Relaxed crystal structures

Li4ON2 (P4/mmm), relaxed in r2SCAN:
{"group": "P4/mmm", "cell": {"a": 3.395, "c": 5.744}, "sites": [["O", "1a", 0, 0, 0], ["Li", "4i", 0, 0.5, 0.2006], ["N", "2h", 0.5, 0.5, 0.3889]]}

Li4ON2 (Immm), relaxed in r2SCAN:
{"group": "Immm", "cell": {"a": 3.034, "b": 5.212, "c": 16.024}, "sites": [["Li", "2b", 0, 0.5, 0.5], ["Li", "2d", 0.5, 0, 0.5], ["Li", "4j", 0.5, 0, 0.1603], ["Li", "8l", 0, 0.3048, 0.1972], ["O", "4i", 0, 0, 0.2611], ["N", "8l", 0, 0.1219, 0.0799]]}

Li4NiN2 (Pmm2), relaxed in r2SCAN:
{"group": "Pmm2", "cell": {"a": 3.69, "b": 3.444, "c": 6.281}, "sites": [["N", "1a", 0, 0, 0], ["Ni", "1b", 0, 0.5, -0.0061], ["N", "1c", 0.5, 0, 0.4708], ["Li", "1d", 0.5, 0.5, 0.5984], ["Li", "1a", 0, 0, 0.3384], ["Li", "1a", 0, 0, 0.6851], ["Li", "1c", 0.5, 0, 0.1316]]}

Li4RhN2 (P63/mmc), relaxed in r2SCAN:
{"group": "P6_3/mmc", "cell": {"a": 3.49, "c": 13.245}, "sites": [["Li", "4e", 0, 0, 0.1339], ["Li", "4f", "1/3", "2/3", 0.5505], ["Rh", "2c", "1/3", "2/3", 0.25], ["N", "4f", "1/3", "2/3", 0.1044]]}

Li4IrN2 (P63/mmc), relaxed in r2SCAN:
{"group": "P6_3/mmc", "cell": {"a": 3.789, "c": 12.498}, "sites": [["Li", "4e", 0, 0, 0.1445], ["Li", "4f", "1/3", "2/3", 0.5574], ["Ir", "2c", "1/3", "2/3", 0.25], ["N", "4f", "1/3", "2/3", 0.102]]}

Be4BN2 (P-3m1), relaxed in r2SCAN:
{"group": "P-3m1", "cell": {"a": 2.927, "c": 13.088}, "sites": [["B", "2d", "1/3", "2/3", 0.0169], ["Be", "2c", 0, 0, 0.088], ["N", "2c", 0, 0, 0.2155], ["Be", "2d", "1/3", "2/3", 0.193], ["Be", "2c", 0, 0, 0.3349], ["N", "2d", "1/3", "2/3", 0.4122], ["Be", "2d", "1/3", "2/3", 0.551]]}

Be4BN2 (R-3m), relaxed in r2SCAN:
{"group": "R-3m", "cell": {"a": 2.933, "c": 39.502}, "sites": [["B", "6c", 0, 0, 0.3403], ["Be", "6c", 0, 0, 0.0286], ["Be", "6c", 0, 0, 0.3951], ["N", "6c", 0, 0, 0.0736], ["Be", "6c", 0, 0, 0.2321], ["N", "6c", 0, 0, 0.1938], ["Be", "6c", 0, 0, 0.149]]}

Li4ON2 (Imm2), relaxed in r2SCAN:
{"group": "Imm2", "cell": {"a": 3, "b": 16.063, "c": 5.407}, "sites": [["Li", "2b", 0, 0.5, 0.5216], ["Li", "2a", 0, 0, 0.576], ["Li", "4d", 0, 0.3371, 0.4762], ["Li", "4d", 0, 0.1957, 0.2838], ["Li", "4d", 0, 0.1978, 0.6704], ["O", "4d", 0, 0.2598, -0.0229], ["N", "4d", 0, 0.084, 0.0972], ["N", "4d", 0, 0.0784, 0.8641]]}

Li4ON2 (Imm2), relaxed in PBEsol:
{"group": "Imm2", "cell": {"a": 2.985, "b": 16.014, "c": 5.481}, "sites": [["Li", "2b", 0, 0.5, 0.5216], ["Li", "2a", 0, 0, 0.5819], ["Li", "4d", 0, 0.3356, 0.4696], ["Li", "4d", 0, 0.1946, 0.2783], ["Li", "4d", 0, 0.1974, 0.6636], ["O", "4d", 0, 0.2595, -0.0293], ["N", "4d", 0, 0.0846, 0.0896], ["N", "4d", 0, 0.0781, 0.86]]}

Li4ON2 (Imm2), relaxed in r2SCAN:
{"group": "Imm2", "cell": {"a": 3.06, "b": 19.439, "c": 4.396}, "sites": [["Li", "2a", 0, 0, 0.5], ["Li", "2b", 0, 0.5, 0.4881], ["Li", "4d", 0, 0.1421, 0.5038], ["Li", "4d", 0, 0.3714, 0.5742], ["Li", "4d", 0, 0.2438, 0.2084], ["O", "4d", 0, 0.3033, 0.8657], ["N", "4d", 0, 0.0623, 0.1496], ["N", "4d", 0, 0.0701, 0.8643]]}

B4CN2 (I41/amd), relaxed in PBEsol:
{"group": "I4_1/amd", "origin": 1, "cell": {"a": 2.508, "c": 28.179}, "sites": [["C", "4a", 0, 0, 0], ["B", "8e", 0, 0, 0.1489], ["B", "8e", 0, 0, 0.2872], ["N", "8e", 0, 0, 0.4298]]}

B4CN2 (P42/mmc), relaxed in PBEsol:
{"group": "P4_2/mmc", "cell": {"a": 2.538, "c": 14.5}, "sites": [["C", "2e", 0, 0, 0.25], ["B", "4i", 0, 0.5, 0.1806], ["B", "4i", 0, 0.5, 0.4431], ["N", "4h", 0.5, 0.5, 0.1143]]}

B4CN2 (Imma), relaxed in r2SCAN:
{"group": "Imma", "cell": {"a": 2.529, "b": 2.504, "c": 28.155}, "sites": [["C", "4e", 0, 0.25, 0.0145], ["B", "4e", 0, 0.25, 0.4473], ["N", "4e", 0, 0.25, 0.5854], ["B", "4e", 0, 0.25, 0.8838], ["B", "4e", 0, 0.25, 0.1633], ["N", "4e", 0, 0.25, 0.3051], ["B", "4e", 0, 0.25, 0.7267]]}
